Relaxed structures: amorphous SiO2/HfO2 with an oxide layer of 50% Sc and 50% Tl

Each slab has the added oxide between SiO2 below and HfO2 above. Learned potentials melted, quenched and relaxed it. DFT then relaxed only its middle, for up to 12 steps.

A slab (Hf24O104Sc4Si24Tl4), relaxed in r2SCAN:
160
Lattice="10.5 0 0 0 10.5 0 0 0 29" pbc="T T F"
O 3.533 9.895 5.226
O 1.272 0.677 5.315
O 3.287 2.171 5.282
O 3.229 7.18 5.575
O 9.991 2.781 5.669
Si 2.821 0.724 5.829
O 2.45 4.68 5.793
O 9.232 0.253 6.018
O 5.011 3.895 5.969
Si 0.002 1.269 6.076
O 7.404 2.807 6.125
Si 3.462 3.5 6.189
Si 3.416 8.642 6.256
Si 2.376 6.126 6.487
Si 8.826 3.444 6.597
O 0.836 6.633 6.649
O 8.62 5.064 6.696
Si 6.089 3.212 6.973
O 1.993 8.897 7.052
O 7.237 9.408 7.143
O 4.726 8.61 7.19
Si 8.752 9.887 7.317
O 3.221 0.674 7.435
O 6.768 6.92 7.389
O 9.786 8.64 7.49
O 0.48 1.343 7.635
Si 0.744 7.982 7.579
O 5.498 1.942 7.795
O 3.233 3.182 7.788
Si 7.53 5.58 7.811
Si 6.188 8.374 7.807
O 6.457 4.384 8.024
O 3.021 6.167 8.002
O 9.069 2.975 8.139
Si 3.953 1.817 8.337
O 8.807 0.345 8.637
Si 9.789 1.639 8.696
O 8.657 5.71 8.93
O 1.239 7.846 9.108
Si 2.041 6.463 9.436
O 6.452 8.455 9.438
O 0.647 5.642 9.815
O 3.868 1.538 9.899
Si 9.6 6.079 10.16
O 10.06 1.826 10.267
O 8.969 7.615 10.457
O 6.818 6.101 10.627
Si 7.308 7.671 10.607
O 2.953 6.58 10.745
O 1.798 3.163 10.79
Tl 6.757 1.42 11.011
Si 2.928 2.014 11.134
Si 0.63 2.157 11.42
O 9.155 5.171 11.426
O 1.771 0.942 11.597
Si 7.532 5.072 11.715
O 7.039 3.582 11.79
O 6.955 8.271 12.088
O 3.931 2.493 12.273
Si 3.367 6.472 12.336
O 4.937 6.721 12.415
O 10.433 2.563 12.796
O 3.047 4.974 12.831
O 7.283 5.857 13.149
Si 6.283 7.183 13.165
O 2.704 7.595 13.287
Si 3.506 3.563 13.482
Tl 9.585 7.772 14.013
O 2.159 2.952 14.169
Tl 7.635 3.256 14.335
O 4.84 3.602 14.338
Si 0.531 2.785 14.357
Tl 4.043 0.081 14.614
O 6.07 7.695 14.643
Si 2.215 7.901 14.846
O 1.407 9.303 14.828
O 10.346 4.106 14.976
O 0.139 1.482 15.204
O 1.181 6.709 15.157
O 3.421 8.08 15.953
Sc 0.238 10.262 16.13
O 6.622 5.059 16.225
Sc 5.295 6.68 16.225
O 9.25 8.865 16.241
O 3.864 1.796 16.283
Sc 4.99 3.538 16.319
O 3.879 5.201 16.409
Sc 0.559 5.341 16.389
O 9.661 6.193 17.638
O 1.76 10.275 17.641
O 1.441 4.017 17.66
O 7.047 7.119 17.75
O 6.691 3.023 17.77
Hf 7.903 5.051 17.792
O 1.763 6.823 17.913
O 7.106 10.45 17.913
O 9.658 0.205 17.962
O 9.247 3.414 17.997
Hf 8.283 8.784 17.977
O 4.309 10.207 18.02
Hf 3.176 1.411 18.071
O 4.41 6.975 18.108
O 4.052 3.368 18.25
Hf 3.003 8.566 18.204
Hf 8.195 1.669 18.443
Hf 3.048 5.209 18.36
O 1.51 1.751 19.318
Hf 0.318 3.536 19.414
O 6.776 5.097 19.435
Hf 0.323 6.785 19.449
Hf 5.699 10.332 19.523
Hf 0.486 10.463 19.464
Hf 5.599 3.325 19.555
Hf 5.797 6.977 19.567
O 9.536 8.546 19.619
O 1.56 8.686 19.64
O 6.859 8.679 19.756
O 4.296 1.529 19.893
O 6.828 1.625 19.905
O 1.578 5.154 19.871
O 9.546 1.681 20
O 4.341 5.173 19.99
O 9.535 5.173 19.994
O 4.287 8.615 19.964
O 0.186 3.382 21.624
O 5.434 3.388 21.608
O 0.186 6.884 21.624
O 5.434 6.889 21.604
O 0.184 10.381 21.621
O 5.433 10.39 21.607
O 2.908 3.388 21.806
O 8.16 3.39 21.812
O 2.905 6.887 21.801
O 8.162 6.892 21.813
O 2.906 10.385 21.802
O 8.158 10.394 21.814
Hf 4.025 1.637 22.088
Hf 9.276 1.64 22.108
Hf 4.024 5.139 22.088
Hf 9.277 5.14 22.108
Hf 4.024 8.637 22.086
Hf 9.276 8.643 22.107
Hf 1.445 3.384 23.203
Hf 6.686 3.391 23.195
Hf 1.444 6.885 23.203
Hf 6.686 6.892 23.193
Hf 1.444 10.383 23.201
Hf 6.685 10.393 23.196
O 0.153 1.634 23.577
O 2.595 1.634 23.62
O 5.395 1.644 23.564
O 7.836 1.644 23.63
O 0.149 5.133 23.581
O 2.592 5.139 23.62
O 5.393 5.145 23.562
O 7.833 5.142 23.625
O 0.149 8.641 23.58
O 2.593 8.632 23.62
O 5.393 8.642 23.56
O 7.833 8.643 23.626

A slab (Hf24O104Sc4Si24Tl4), relaxed in r2SCAN:
160
Lattice="10.5 0 0 0 10.5 0 0 0 29" pbc="T T F"
O 6.418 1.572 5.386
O 6.151 4.342 5.412
O 4.098 6.416 5.388
O 1.29 6.825 5.432
O 9.166 7.465 5.532
O 8.534 3.008 5.559
O 7.341 9.453 5.693
O 0.769 2.7 5.958
Si 6.956 3.012 5.956
O 10.021 4.987 6.021
Si 5.498 5.743 6.02
O 6.619 6.899 5.964
O 4.811 10.078 5.952
Si 6.309 0.128 6.146
Si 2.75 7.057 6.127
Si 10.364 6.546 6.162
Si 7.791 7.989 6.246
O 2.642 0.963 6.416
Si 9.867 3.431 6.367
O 2.774 8.665 6.357
Si 3.431 10.082 6.78
Si 2.055 2.389 6.915
O 3.116 3.634 6.935
O 5.06 5.32 7.526
O 2.64 6.227 7.52
O 6.863 2.955 7.589
O 6.517 0.387 7.731
O 10.346 6.828 7.773
O 9.66 3.035 7.942
Si 3.524 4.917 7.879
O 8.091 8.083 7.854
O 3.594 10.123 8.387
O 1.585 2.335 8.473
Si 6.589 1.735 8.616
Si 9.029 7.041 8.693
O 8.13 5.674 8.867
Si 0.229 2.853 9.18
O 5.115 1.564 9.455
O 3.603 4.643 9.466
Si 4.247 0.187 9.734
O 7.692 1.714 9.75
O 9.525 7.797 9.998
O 0.549 4.17 10.056
O 10.234 1.724 10.219
O 6.152 4.538 10.328
O 5.211 9.523 10.347
Si 7.608 5.267 10.37
O 4.737 6.846 10.465
Si 4.644 5.212 10.598
O 2.99 0.34 10.802
Si 8.813 1.221 10.783
O 8.886 10.135 10.912
O 7.342 6.661 11.116
O 8.804 4.548 11.2
Si 4.864 8.236 11.275
Si 9.697 8.766 11.256
Si 10.426 4.844 11.422
O 0.769 9.196 11.452
O 0.438 6.307 11.683
Si 2.26 9.754 11.829
O 3.354 8.511 11.885
O 4.112 4.787 12.046
O 8.432 1.916 12.185
Tl 4.5 2.554 12.47
O 5.972 8.209 12.491
O 8.809 8.211 12.54
Si 7.401 7.331 12.571
O 0.424 4.016 12.782
Tl 2.193 6.315 13.227
O 2.144 10.368 13.297
Si 8.497 2.06 13.779
O 7.343 6.327 13.805
O 10.121 2.045 14.16
Si 0.672 3.354 14.219
O 2.13 2.622 14.342
O 7.687 3.323 14.426
O 7.775 0.809 14.5
Sc 1.078 0.632 14.761
Tl 4.203 8.798 14.796
Sc 6.452 5.347 15.298
Tl 8.239 8.912 15.288
Sc 6.537 1.981 15.551
O 0.346 4.079 15.608
O 4.959 0.731 15.845
O 5.181 3.571 15.819
O 5.453 6.917 15.844
O 10.277 10.198 15.75
Sc 3.498 2.121 15.887
O 1.855 1.134 16.596
O 6.782 5.261 17.387
O 6.778 1.985 17.525
Hf 0.083 3.991 17.622
O 9.38 5.629 17.644
O 6.617 9.078 17.581
Hf 0.169 0.085 17.688
O 9.701 2.037 17.667
O 1.399 5.667 17.672
O 1.393 8.831 17.65
O 4.138 8.987 17.671
O 4.127 2.099 17.824
O 4.223 5.461 17.815
Hf 5.393 7.276 17.814
O 9.364 8.881 17.787
Hf 5.406 0.185 17.952
Hf 5.424 3.79 18.038
Hf 0.205 7.257 18.187
O 1.647 3.522 18.864
Hf 8.193 1.987 19.142
O 1.614 0.31 19.232
Hf 2.778 5.5 19.185
Hf 8.021 5.459 19.158
O 6.876 7.178 19.237
Hf 2.755 8.969 19.176
Hf 7.961 9.017 19.196
Hf 2.76 1.933 19.295
O 6.88 0.313 19.387
O 6.887 3.711 19.435
O 4.155 0.213 19.627
O 9.395 0.243 19.575
O 9.428 3.805 19.558
O 1.608 7.248 19.628
O 4.114 7.256 19.596
O 4.099 3.761 19.708
O 9.364 7.197 19.719
O 2.991 1.994 21.309
O 8.241 1.994 21.312
O 2.991 5.496 21.31
O 8.241 5.494 21.312
O 2.992 8.993 21.309
O 8.241 8.992 21.311
O 0.268 1.991 21.512
O 5.52 1.993 21.507
O 0.269 5.49 21.51
O 5.52 5.492 21.506
O 0.269 8.991 21.509
O 5.519 8.993 21.506
Hf 4.408 0.244 21.794
Hf 9.658 0.239 21.797
Hf 4.408 3.743 21.793
Hf 9.657 3.74 21.798
Hf 4.407 7.243 21.792
Hf 9.656 7.24 21.797
Hf 1.744 1.99 22.897
Hf 6.993 1.991 22.897
Hf 1.744 5.49 22.897
Hf 6.994 5.492 22.897
Hf 1.745 8.989 22.896
Hf 6.992 8.992 22.896
O 0.599 0.239 23.322
O 3.041 0.242 23.266
O 5.848 0.243 23.319
O 8.29 0.241 23.269
O 0.599 3.74 23.325
O 3.039 3.742 23.265
O 5.848 3.744 23.32
O 8.289 3.743 23.27
O 0.6 7.24 23.322
O 3.041 7.243 23.268
O 5.849 7.243 23.318
O 8.29 7.243 23.271

A slab (Hf24O104Sc4Si24Tl4), relaxed in r2SCAN:
160
Lattice="10.5 0 0 0 10.5 0 0 0 29" pbc="T T F"
O 5.259 4.156 5.347
O 2.559 4.74 5.277
O 4.433 6.752 5.291
O 10.474 4.151 5.614
Si 4.066 5.213 5.725
O 2.59 8.597 5.724
O 5.955 1.586 5.832
O 5.133 9.379 5.787
O 7.864 3.404 6.025
O 10.284 9.016 6.002
Si 4.122 8.143 6.13
Si 6.244 3.152 6.211
Si 1.242 4.993 6.229
O 0.971 6.608 6.26
O 7.634 10.082 6.288
Si 6.064 0.06 6.445
Si 1.165 8.214 6.431
Si 9.262 3.897 6.689
Si 8.955 9.348 6.927
O 3.843 5.244 7.324
O 9.126 5.378 7.331
O 8.441 7.936 7.501
O 4.256 7.725 7.728
O 5.896 3.523 7.757
O 1.379 4.453 7.78
O 5.434 0.229 7.945
O 9.848 2.943 7.904
O 1.408 8.662 7.964
O 6.817 6.023 8.105
O 9.446 10.3 8.141
Si 8.358 6.497 8.181
Si 3.867 6.323 8.518
Si 6.134 4.733 8.818
Si 0.545 3.571 8.878
O 2.48 6.607 9.304
Si 5.691 0.806 9.418
Si 1.802 8.108 9.421
O 7.323 0.943 9.528
O 4.621 2.056 9.531
O 1.82 2.764 9.539
O 4.854 5.491 9.539
Si 8.795 0.232 9.599
O 8.766 6.372 9.749
O 7.313 4.17 9.799
O 10.127 4.224 10.092
O 2.947 8.963 10.12
Si 3.188 2.313 10.321
O 9.804 1.228 10.419
O 0.525 7.975 10.371
Si 8.648 4.883 10.455
O 8.745 9.354 10.487
O 5.218 10.2 10.495
O 2.861 0.876 10.984
Si 3.716 10.006 11.077
O 3.597 3.431 11.43
Si 9.944 8.679 11.371
Si 10.27 1.045 11.987
O 8.274 4.912 12.017
O 0.222 9.952 12.12
Tl 2.738 6.078 12.155
O 5.472 1.802 12.513
O 0.871 2.029 12.576
O 9.601 7.707 12.58
O 3.829 9.448 12.554
Si 4.611 3.124 12.718
O 5.63 4.422 12.822
O 8.928 1.193 12.937
Si 7.148 4.915 13.233
Sc 6.22 0.429 13.745
O 7.013 6.457 13.722
O 6.794 9.071 13.752
O 1.83 7.889 13.94
O 3.558 3.059 13.969
Sc 10.478 8.389 14.22
Sc 1.706 2.182 14.372
O 7.788 4.091 14.448
Hf 3.399 8.959 14.406
Si 6.419 7.731 14.542
Si 9.016 1.099 14.575
O 4.783 7.554 14.596
O 4.606 0.219 14.882
O 9.631 10.116 14.937
O 2.017 0.268 15.132
O 7.504 1.246 15.079
O 10.173 2.057 15.243
Tl 9.475 5.519 15.155
Tl 3.629 4.91 15.713
O 1.673 3.374 16.081
O 7.03 7.735 16.074
O 0.46 8.353 16.34
Tl 6.72 3.155 16.485
Hf 3.688 0.459 16.603
O 3.54 8.985 16.636
Sc 0.374 10.354 16.556
Hf 0.149 2.928 17.269
O 9.201 4.255 17.283
O 9.573 1.222 17.633
O 1.927 0.889 17.663
O 5.269 0.909 17.651
O 2.13 6.262 17.851
O 5.475 6.263 17.878
O 9.066 6.835 18.039
Hf 7.122 7.674 18.073
Hf 0.512 7.618 18.208
Hf 3.816 7.551 18.155
O 0.023 9.498 18.719
O 7.672 9.496 18.718
O 5.323 8.688 18.832
O 0.533 3.891 19.045
O 2.311 8.612 19.025
O 3.861 3.982 19.153
Hf 9.014 5.125 19.234
O 7.32 4.061 19.271
Hf 5.726 0.094 19.369
Hf 9.053 0.338 19.351
Hf 1.938 0.022 19.509
Hf 2.187 4.989 19.483
Hf 5.584 4.997 19.474
O 3.803 0.762 19.908
O 7.315 1.235 19.948
O 0.355 6.375 19.902
O 7.284 6.513 19.866
O 0.35 1.185 20.014
O 3.812 6.447 19.95
O 2.074 5.208 21.57
O 5.575 5.209 21.57
O 9.077 5.208 21.569
O 2.076 10.457 21.572
O 5.574 10.458 21.572
O 9.077 10.458 21.572
O 2.075 2.483 21.764
O 5.575 2.484 21.766
O 9.073 2.484 21.764
O 2.075 7.735 21.762
O 5.575 7.735 21.765
O 9.075 7.734 21.764
Hf 0.323 1.369 22.053
Hf 3.825 1.368 22.055
Hf 7.324 1.369 22.055
Hf 0.324 6.619 22.052
Hf 3.824 6.62 22.052
Hf 7.324 6.62 22.053
Hf 2.075 3.954 23.153
Hf 5.575 3.955 23.153
Hf 9.075 3.955 23.153
Hf 2.075 9.204 23.154
Hf 5.576 9.205 23.155
Hf 9.076 9.204 23.155
O 0.326 -0.001 23.529
O 0.324 5.249 23.526
O 3.824 5.249 23.526
O 7.327 5.248 23.526
O 3.825 10.498 23.53
O 7.325 10.497 23.529
O 0.324 2.808 23.576
O 3.825 2.808 23.579
O 7.324 2.807 23.582
O 0.325 8.056 23.578
O 3.824 8.057 23.578
O 7.325 8.056 23.58

A slab (Hf24O104Sc4Si24Tl4), relaxed in r2SCAN:
160
Lattice="10.5 0 0 0 10.5 0 0 0 29" pbc="T T F"
O 8.712 0.802 5.31
O 0.924 1.578 5.424
O 3.571 0.845 5.477
O 3.072 6.178 5.465
O 9.361 3.34 5.552
O 2.744 3.464 5.565
O 6.132 10.405 5.708
O 8.337 8.736 5.751
Si 9.87 1.815 5.889
O 0.664 5.128 5.873
O 4.128 8.732 5.935
Si 2.43 1.911 5.994
O 8.807 6.131 5.961
Si 2.249 4.91 6.114
Si 7.721 10.218 6.053
Si 4.583 10.281 6.235
Si 9.651 4.77 6.295
Si 3.612 7.319 6.522
Si 8.448 7.494 6.791
O 4.711 6.505 7.4
O 9.931 1.533 7.493
O 7.008 7.413 7.485
O 2.352 7.602 7.531
O 2.51 1.845 7.621
O 2.392 4.998 7.739
O 7.852 10.403 7.666
O 4.439 0.126 7.838
O 9.295 4.494 7.868
O 9.434 7.773 8.069
O 7.606 2.42 8.162
O 6.715 4.896 8.25
Si 8.604 1.15 8.347
Si 6.062 6.389 8.26
Si 3.667 1.329 8.639
Si 7.96 3.932 8.62
Si 2.115 6.365 8.57
O 4.771 2.489 9.015
O 0.728 6.499 9.344
Si 9.928 7.423 9.527
O 3.189 6.532 9.729
O 9.052 0.816 9.848
O 5.759 6.787 9.825
O 2.865 0.802 9.939
O 8.414 3.831 10.179
O 10.036 8.849 10.214
O 8.937 6.491 10.412
Si 4.998 3.036 10.583
Si 4.453 6.186 10.613
O 4.655 4.6 10.692
Si 9.327 10.125 10.931
O 6.448 2.834 11.232
O 1.656 2.805 11.259
Si 2.673 1.548 11.374
O 4.12 2.208 11.661
Si 7.83 3.541 11.682
O 7.99 9.852 11.734
Si 9.332 5.774 11.816
O 0.062 0.033 11.908
O 10.265 4.455 11.853
O 2.048 5.477 11.951
O 1.896 8.34 11.956
O 4.135 6.899 12.054
Si 1.289 4.054 12.256
O 7.879 5.126 12.334
O 2.431 0.416 12.506
Si 2.534 6.922 12.512
Tl 6.87 7.895 12.53
Si 1.288 9.742 12.613
O 9.969 6.875 12.771
O 8.329 2.815 13.025
Tl 7.342 0.624 13.701
O 1.548 3.554 13.746
O 2.215 6.944 14.107
O 0.875 9.371 14.127
Tl 4.193 9.649 14.457
Sc 8.005 4.35 14.623
Hf 10.388 7.583 14.583
O 8.69 8.491 14.654
O 6.728 5.941 15.101
O 3.962 4.993 15.287
O 6.459 3.35 15.43
Sc 2.682 3.454 15.354
O 9.353 5.891 15.355
O 3.261 1.387 15.532
Tl 0.199 0.827 15.89
Hf 2.737 6.533 16.071
Hf 7.527 7.62 16.073
O 6.078 8.864 16.149
O 8.882 3.431 16.394
O 1.53 4.75 16.354
O 0.825 7.342 16.502
Hf 5.604 5.052 16.561
O 3.578 8.297 16.593
O 8.367 0.513 16.876
Hf 7.295 2.181 16.929
Sc 10.15 4.96 16.93
Si 3.874 1.373 17.026
O 5.436 0.893 17.088
O 8.813 8.441 17.442
O 3.428 2.87 17.495
O 4 5.993 17.619
O 6.752 6.454 17.621
Hf 4.997 9.249 17.833
O 6.127 3.608 17.907
O 3.276 0.152 18.015
Hf 0.051 7.893 18.37
O 0.221 10.13 18.516
O 9.651 6.083 18.568
Hf 8.431 10.178 18.722
O 6.743 9.251 18.873
O 7.723 1.751 19.05
O 1.896 5.053 19.287
Hf 2.946 3.343 19.447
Hf 3.245 6.569 19.417
Sc 7.815 6.778 19.353
O 1.778 8.14 19.363
Hf 1.94 10.347 19.514
O 4.352 8.367 19.636
O 1.684 1.766 19.7
Hf 6.523 3.245 19.805
O 4.654 2.067 19.927
O 7.29 5.018 19.93
O 9.311 8.499 19.926
O 4.407 4.906 19.989
O 3.062 3.313 21.533
O 8.316 3.331 21.532
O 3.067 6.802 21.539
O 8.319 6.83 21.531
O 3.061 10.325 21.542
O 8.313 10.32 21.54
O 0.338 3.324 21.734
O 5.59 3.322 21.72
O 0.346 6.825 21.731
O 5.592 6.818 21.722
O 0.339 10.321 21.747
O 5.585 10.323 21.736
Hf 4.47 1.573 22.023
Hf 9.727 1.574 22.025
Hf 4.471 5.068 22.017
Hf 9.726 5.077 22.018
Hf 4.478 8.568 22.02
Hf 9.726 8.572 22.03
Hf 1.81 3.32 23.121
Hf 7.055 3.326 23.113
Hf 1.81 6.816 23.123
Hf 7.06 6.822 23.113
Hf 1.811 10.32 23.13
Hf 7.058 10.324 23.121
O 3.1 1.573 23.499
O 5.907 1.579 23.546
O 8.346 1.58 23.487
O 3.1 5.059 23.493
O 5.905 5.073 23.542
O 8.347 5.081 23.483
O 3.102 8.564 23.487
O 5.911 8.569 23.544
O 8.35 8.573 23.496
O 0.659 1.575 23.555
O 0.657 5.074 23.551
O 0.661 8.566 23.56

A slab (Hf24O104Sc4Si24Tl4), relaxed in r2SCAN:
160
Lattice="10.5 0 0 0 10.5 0 0 0 29" pbc="T T F"
O 4.519 5.859 5.311
O 6.736 7.377 5.45
O 4.384 8.617 5.412
O 4.951 3.143 5.645
O 5.227 0.574 5.847
O 8.844 5.83 5.788
Si 5.155 7.275 5.833
O 8.979 3.137 5.987
O 2.621 10.382 6.099
O 0.638 4.596 6.244
Si 4.517 4.554 6.302
Si 4.161 9.939 6.319
Si 8.043 7.101 6.384
O 9.036 8.365 6.446
O 8.569 0.456 6.493
Si 9.541 4.578 6.503
O 1.422 2.11 6.554
Si 5.426 1.963 6.662
Si 8.461 1.982 7.009
O 3.075 4.313 6.995
Si 1.598 0.597 7.135
Si 1.624 3.633 7.109
O 6.899 2.22 7.228
Si 9.264 9.726 7.283
O 0.322 10.137 7.328
O 5.689 4.797 7.409
O 5.017 7.252 7.46
O 7.51 6.721 7.882
O 4.508 1.939 8.016
O 4.37 9.854 7.958
O 9.303 4.631 8.137
Si 6.006 6.187 8.181
O 9.339 2.092 8.39
O 2.257 0.732 8.614
O 1.1 3.578 8.662
Si 3.866 0.668 8.8
O 8.564 9.489 8.75
Si 10.008 3.449 9.022
O 5.84 5.993 9.761
O 4.377 0.621 10.315
Si 8.728 9.167 10.346
O 5.07 3.473 10.519
O 9.968 8.099 10.467
O 9.737 3.73 10.588
Si 5.322 4.996 10.912
O 7.426 8.356 11.01
O 1.434 9.774 10.991
O 1.931 1.833 11.227
O 1.828 7.158 11.172
O 8.964 10.48 11.205
Tl 7.48 1.894 11.315
O 3.762 5.434 11.271
O 4.739 8.527 11.252
Sc 3.279 3.213 11.403
Si 0.745 8.359 11.424
Si 4.518 10.112 11.568
O 1.453 4.571 11.698
Si 1.835 0.461 12.003
Si 10.396 4.137 12.021
Si 2.396 5.922 11.994
Si 6.217 8.577 12.055
O 6.281 5.156 12.208
O 5.986 10.266 12.291
O 3.325 10.467 12.584
O 9.652 5.332 12.825
O 10.283 2.846 12.955
O 0.461 8.431 12.979
O 3.752 3.321 13.248
O 1.049 0.632 13.418
O 6.125 7.841 13.45
O 2.558 5.979 13.587
Tl 8.88 9.607 13.636
Si 6.413 4.921 13.806
Si 0.516 1.996 14.139
O 6.936 3.428 14.159
Si 9.238 5.728 14.377
O 7.592 5.936 14.42
Tl 2.239 8.314 14.478
O 5.116 5.423 14.65
Hf 3.114 4.312 14.827
O 1.637 2.84 14.911
O 9.992 7.011 14.922
Tl 4.732 1.078 15.007
O 9.816 1.461 15.093
O 9.479 4.422 15.363
Hf 5.746 7.382 15.492
Hf 8.067 2.737 15.676
O 5.594 9.338 15.732
O 7.341 0.951 15.892
O 1.696 5.256 16.126
Sc 10.438 7.93 16.614
O 8.844 9.217 16.592
O 3.973 3.963 16.706
O 4.293 6.986 16.889
Sc 9.764 0.447 16.984
Hf 6.962 9.852 17.137
O 7.082 3.504 17.24
Hf 10.497 4.519 17.246
O 6.802 7.559 17.16
O 9.654 2.634 17.292
O 9.674 6.381 17.487
O 0.732 9.734 17.577
Hf 2.935 5.568 17.72
O 5.213 1.396 17.837
O 1.711 7.274 17.798
Hf 5.376 3.401 18.269
O 8.286 0.639 18.363
O 1.615 4.072 18.433
O 5.685 9.439 18.741
O 4.732 5.307 18.833
Hf 5.343 7.329 18.767
O 9.19 4.561 19.025
O 2.734 0.137 19.124
Hf 8.618 2.499 19.127
Hf 1.706 8.745 19.108
Sc 1.856 2.129 19.337
Hf 8.899 6.515 19.353
Hf 4.65 0.51 19.471
O 3.774 2.525 19.741
O 7.123 7.332 19.73
O 3.545 7.957 19.674
O 10.477 2.262 19.85
O 6.745 2.775 19.796
O 10.409 7.87 19.758
O 1.744 1.21 21.448
O 5.237 1.208 21.449
O 8.731 1.208 21.45
O 1.741 6.466 21.423
O 5.234 6.462 21.427
O 8.733 6.463 21.424
O 1.741 3.737 21.633
O 5.237 3.735 21.643
O 8.737 3.734 21.638
O 1.743 8.993 21.621
O 5.246 8.991 21.624
O 8.741 8.992 21.622
Hf 3.488 2.619 21.935
Hf 6.986 2.621 21.936
Hf 10.489 2.622 21.93
Hf 3.493 7.874 21.903
Hf 6.991 7.873 21.905
Hf 10.492 7.877 21.901
Hf 1.74 5.215 23.012
Hf 5.237 5.215 23.019
Hf 8.738 5.215 23.014
Hf 1.744 10.453 23.025
Hf 5.244 10.453 23.028
Hf 8.742 10.452 23.027
O 3.49 1.247 23.409
O 6.986 1.249 23.411
O 10.491 1.248 23.4
O 10.491 4.067 23.448
O 3.486 6.506 23.38
O 6.986 6.507 23.382
O 10.488 6.507 23.373
O 3.494 9.303 23.439
O 6.995 9.304 23.445
O 10.493 9.304 23.439
O 3.485 4.064 23.455
O 6.989 4.067 23.454

A slab (Hf24O104Sc4Si24Tl4), relaxed in r2SCAN:
160
Lattice="10.5 0 0 0 10.5 0 0 0 29" pbc="T T F"
O 7.79 6.24 5.476
O 4.939 6.402 5.528
O 10.41 6.859 5.467
O 6.233 4.165 5.702
O 9.533 4.225 5.807
O 0.733 9.463 5.838
O 2.525 7.428 5.851
O 2.498 0.951 6.016
Si 6.339 5.727 6.032
O 10.414 1.648 6.123
O 7.831 2.153 6.098
Si 9.263 5.832 6.059
Si 0.988 7.881 6.187
O 5.089 1.95 6.26
Si 1.001 0.464 6.464
Si 9.294 2.764 6.532
Si 6.422 2.822 6.569
Si 3.802 6.824 6.643
Si 3.625 1.691 6.928
O 2.949 3.075 7.415
O 6.349 5.993 7.638
O 4.55 7.909 7.608
O 3.467 5.588 7.677
O 9.305 6.053 7.683
O 0.857 7.606 7.789
O 1.061 4.887 8.026
O 0.977 0.293 8.07
O 7.126 8.416 8.113
O 3.947 0.714 8.162
O 9.174 3.035 8.156
O 6.599 3.22 8.156
Si 2.572 4.368 8.289
Si 5.906 7.375 8.344
Si 0.24 6.236 8.419
O 9.079 9.995 8.802
O 6.504 0.295 8.906
Si 7.905 3.385 9.133
Si 7.565 9.588 9.132
Si 0.058 10.439 9.335
Si 4.947 0.506 9.396
O 7.788 4.867 9.751
O 2.929 4.16 9.869
O 5.923 6.962 9.907
O 0.134 6.33 9.987
O 0.698 9.162 10.081
O 4.256 9.752 10.173
O 0.163 1.178 10.431
O 7.704 2.396 10.446
O 5.152 1.679 10.508
Si 6.655 5.676 10.622
O 7.554 8.974 10.623
O 5.348 4.745 10.88
Tl 0.248 4.38 11.095
Si 3.764 4.618 11.22
Si 6.517 1.811 11.41
Si 0.899 8.852 11.627
Si 3.945 9.377 11.712
O 3.022 5.839 11.945
O 2.531 8.531 11.869
O 7.454 6.045 11.963
O 6.922 0.392 12.114
Si 0.308 1.209 12.077
Si 6.927 9.261 12.083
O 5.353 8.727 12.229
O 0.183 7.622 12.342
O 3.751 3.461 12.355
O 0.372 10.129 12.477
O 3.706 0.143 12.654
O 9.59 2.03 12.722
O 1.666 1.752 12.823
O 6.195 2.661 12.761
Sc 8.835 6.819 13.071
O 7.798 8.524 13.2
Sc 1.823 6.711 13.271
Si 4.808 3.102 13.522
Si 2.789 0.947 13.717
O 0.151 5.862 14.072
Tl 5.199 6.907 14.197
O 3.926 1.969 14.353
Hf 8.845 1.899 14.566
O 5.215 4.241 14.587
O 2.869 7.472 14.724
O 8.963 0.022 14.794
O 2.126 0.036 14.886
O 8.16 5.915 14.975
O 7.44 2.836 15.493
Sc 0.162 10.369 15.802
Hf 6.75 4.637 15.947
Hf 9.978 6.153 15.908
O 0.239 8.196 15.899
Tl 7.336 8.928 15.946
O 10.225 2.036 15.979
Sc 2.801 8.684 16.271
Tl 3.031 3.319 16.601
O 0.449 4.683 16.829
O 5.624 6.018 16.89
O 4.607 8.962 17.116
O 5.435 3.58 17.528
O 8.333 4.662 17.469
O 9.063 7.157 17.549
O 9.293 9.935 17.451
O 1.585 10.047 17.473
Hf 9.867 3.289 17.74
O 1.938 7.381 17.728
Hf 0.138 8.366 18.045
O 7.574 1.77 18.483
Hf 5.324 5.466 18.748
O 0.099 1.627 18.786
O 3.71 1.643 18.777
Hf 5.217 8.662 18.936
Hf 5.735 2.375 19.005
Hf 8.82 0.359 19.103
Hf 2.043 0.604 19.116
Hf 8.705 5.949 19.138
O 6.798 6.797 19.211
O 4.054 7.026 19.181
Hf 2.16 6.361 19.427
O 10.101 4.303 19.466
O 3.374 4.668 19.46
O 0.109 6.828 19.468
O 6.985 9.721 19.484
O 6.715 4.132 19.615
O 3.473 9.612 19.596
O 0.075 9.665 19.638
O 1.75 2.768 21.168
O 5.248 2.767 21.168
O 8.748 2.767 21.169
O 1.746 8.017 21.169
O 5.249 8.017 21.172
O 8.748 8.017 21.172
O 1.75 0.042 21.364
O 5.251 0.042 21.364
O 8.748 0.041 21.369
O 1.752 5.293 21.361
O 5.248 5.292 21.365
O 8.749 5.29 21.368
Hf 0 4.178 21.652
Hf 3.499 4.178 21.653
Hf 6.998 4.179 21.653
Hf -0.001 9.428 21.656
Hf 3.499 9.429 21.653
Hf 6.999 9.428 21.658
Hf 1.75 1.515 22.751
Hf 5.25 1.513 22.752
Hf 8.749 1.513 22.753
Hf 1.751 6.762 22.752
Hf 5.249 6.763 22.754
Hf 8.75 6.763 22.754
O 0 2.805 23.122
O 3.499 2.806 23.125
O 6.995 2.805 23.124
O -0.001 8.053 23.126
O 3.495 8.056 23.123
O 6.999 8.055 23.129
O 0 0.365 23.178
O 3.501 0.366 23.178
O 6.998 0.366 23.183
O 0.002 5.613 23.177
O 3.5 5.615 23.18
O 6.998 5.616 23.178
